Relaxed structures: Pnnm RuSb2(101) on P42/mnm SnO2(110)

1 cell of RuSb2(101) on 2 of SnO2(110), with [010] along [001]; the film is strained by −0.7% and −4.3% in the plane and +1.2% along its normal. The learned potential PET-MAD placed the film on the substrate, for up to three pairs of terminations. DFT then relaxed up to 6 Å on each side of the interface, with the rest of the substrate held and the rest of the film rigid, and the same atoms of each slab alone.

The interface (48 O, 16 Ru, 32 Sb and 24 Sn atoms), relaxed in r2SCAN+rVV10:
120
Lattice="6.4097 0 0 0 6.7203 0 0 0 56" pbc="T T F"
O 3.204 0 7.033
O 6.409 0 7.033
O 1.602 2.111 8.207
O 4.807 2.111 8.207
O 1.602 4.6 8.204
O 4.806 4.6 8.204
Sn 1.602 6.716 8.199
Sn 4.807 6.716 8.199
Sn 3.204 3.356 8.469
Sn 6.409 3.356 8.469
O 0.001 6.716 9.646
O 3.206 6.716 9.646
O -0.001 3.359 10.462
O 3.204 3.359 10.462
O 1.603 1.313 11.74
O 4.807 1.313 11.74
O 1.602 5.403 11.741
O 4.807 5.403 11.741
Sn 0 6.718 11.693
Sn 3.205 6.718 11.693
Sn 1.602 3.358 11.782
Sn 4.807 3.358 11.782
O 0 3.36 13.039
O 3.205 3.36 13.039
O 0 0 13.787
O 3.205 0 13.787
Sn 1.602 0 15.093
Sn 4.807 0 15.093
O 1.602 2.054 15.093
O 4.807 2.054 15.093
Sn 0 3.36 15.093
Sn 3.205 3.36 15.093
O 1.602 4.666 15.093
O 4.807 4.666 15.093
O 0 0 16.399
O 3.205 0 16.399
O 0 3.36 17.147
O 3.205 3.36 17.147
Sn 0 0 18.453
Sn 3.205 0 18.453
O 1.602 1.306 18.453
O 4.807 1.306 18.453
Sn 1.602 3.36 18.453
Sn 4.807 3.36 18.453
O 1.602 5.414 18.453
O 4.807 5.414 18.453
O 0 3.36 19.759
O 3.205 3.36 19.759
O 0 0 20.507
O 3.205 0 20.507
Sn 1.606 0.003 21.803
Sn 4.803 0.001 21.83
O 1.605 2.053 21.771
O 4.799 2.056 21.817
Sn 0.004 3.353 21.803
Sn 3.195 3.361 21.791
O 1.598 4.67 21.804
O 4.806 4.664 21.837
O 0.019 0.034 23.114
O 3.183 0.007 23.152
O 0.032 3.301 23.845
O 3.145 3.326 23.83
O 4.86 5.379 25.001
Sn 4.767 3.346 25.057
Sn 6.405 0.001 25.152
O 4.812 1.302 25.157
Sn 1.599 3.336 25.202
O 1.552 5.394 25.242
Sn 3.211 6.668 25.234
O 1.596 1.278 25.324
O 6.323 3.351 26.413
O 3.218 3.399 26.452
Sb 4.177 6.176 27.929
Sb 5.755 2.761 28.276
Ru 3.396 3.715 28.642
Ru 0.08 0.375 28.801
Sb 2.435 1.383 29.11
Sb 1.09 4.774 29.144
Sb 4.267 4.658 30.892
Sb 5.689 1.264 31.034
Ru 3.368 2.263 31.512
Ru 0.187 5.595 31.533
Sb 1.065 3.23 32.039
Sb 2.506 6.583 32.012
Sb 4.261 3.187 33.808
Sb 5.691 6.557 33.811
Ru 3.37 0.782 34.352
Ru 0.168 4.147 34.353
Sb 1.059 1.75 34.892
Sb 2.486 5.097 34.895
Sb 4.261 1.683 36.663
Sb 5.691 5.052 36.666
Ru 0.168 2.643 37.208
Ru 3.37 5.998 37.207
Sb 1.059 0.245 37.747
Sb 2.486 3.592 37.75
Sb 4.261 0.178 39.518
Sb 5.691 3.547 39.521
Ru 0.168 1.138 40.063
Ru 3.37 4.493 40.062
Sb 2.486 2.088 40.605
Sb 1.059 5.461 40.602
Sb 5.691 2.043 42.376
Sb 4.261 5.394 42.373
Ru 3.37 2.988 42.917
Ru 0.168 6.354 42.918
Sb 2.486 0.583 43.46
Sb 1.059 3.956 43.457
Sb 5.696 0.567 45.24
Sb 4.257 3.922 45.239
Ru 3.381 1.552 45.716
Ru 0.161 4.915 45.717
Sb 1.066 2.501 46.28
Sb 2.481 5.856 46.283
Sb 4.27 2.329 48.237
Sb 5.683 5.689 48.236
Ru 0.232 3.313 48.522
Ru 3.315 6.674 48.525
Sb 1.074 0.989 49.158
Sb 2.473 4.346 49.159

The strained slab of Pnnm RuSb2(101) alone (16 Ru and 32 Sb atoms), relaxed in r2SCAN+rVV10:
48
Lattice="6.4097 0 0 0 6.7203 0 0 0 34.56" pbc="T T F"
Sb 5.573 2.576 6.695
Sb 4.159 5.936 6.695
Ru 6.386 0.253 7.458
Ru 3.346 3.612 7.459
Sb 2.362 1.254 7.712
Sb 0.961 4.615 7.711
Sb 5.574 1.175 9.636
Sb 4.159 4.535 9.637
Ru 3.247 2.113 10.172
Ru 0.075 5.475 10.173
Sb 0.952 3.11 10.675
Sb 2.371 6.467 10.676
Sb 4.154 3.059 12.456
Sb 5.584 6.428 12.458
Ru 3.264 0.654 13
Ru 0.061 4.019 13.001
Sb 0.952 1.622 13.54
Sb 2.38 4.969 13.543
Sb 4.154 1.554 15.311
Sb 5.584 4.924 15.313
Ru 0.061 2.514 15.856
Ru 3.264 5.869 15.855
Sb 0.952 0.117 16.395
Sb 2.38 3.464 16.398
Sb 4.154 0.05 18.166
Sb 5.584 3.419 18.168
Ru 0.061 1.01 18.711
Ru 3.264 4.365 18.709
Sb 0.952 5.333 19.25
Sb 2.38 1.959 19.253
Sb 5.584 1.914 21.023
Sb 4.154 5.265 21.021
Ru 3.264 2.86 21.564
Ru 0.061 6.225 21.566
Sb 2.38 0.455 22.108
Sb 0.952 3.828 22.105
Sb 5.59 0.438 23.888
Sb 4.151 3.793 23.887
Ru 3.274 1.423 24.363
Ru 0.054 4.787 24.365
Sb 0.96 2.373 24.928
Sb 2.374 5.727 24.93
Sb 4.163 2.2 26.884
Sb 5.577 5.56 26.884
Ru 0.125 3.184 27.17
Ru 3.208 6.546 27.173
Sb 0.968 0.861 27.806
Sb 2.366 4.218 27.806
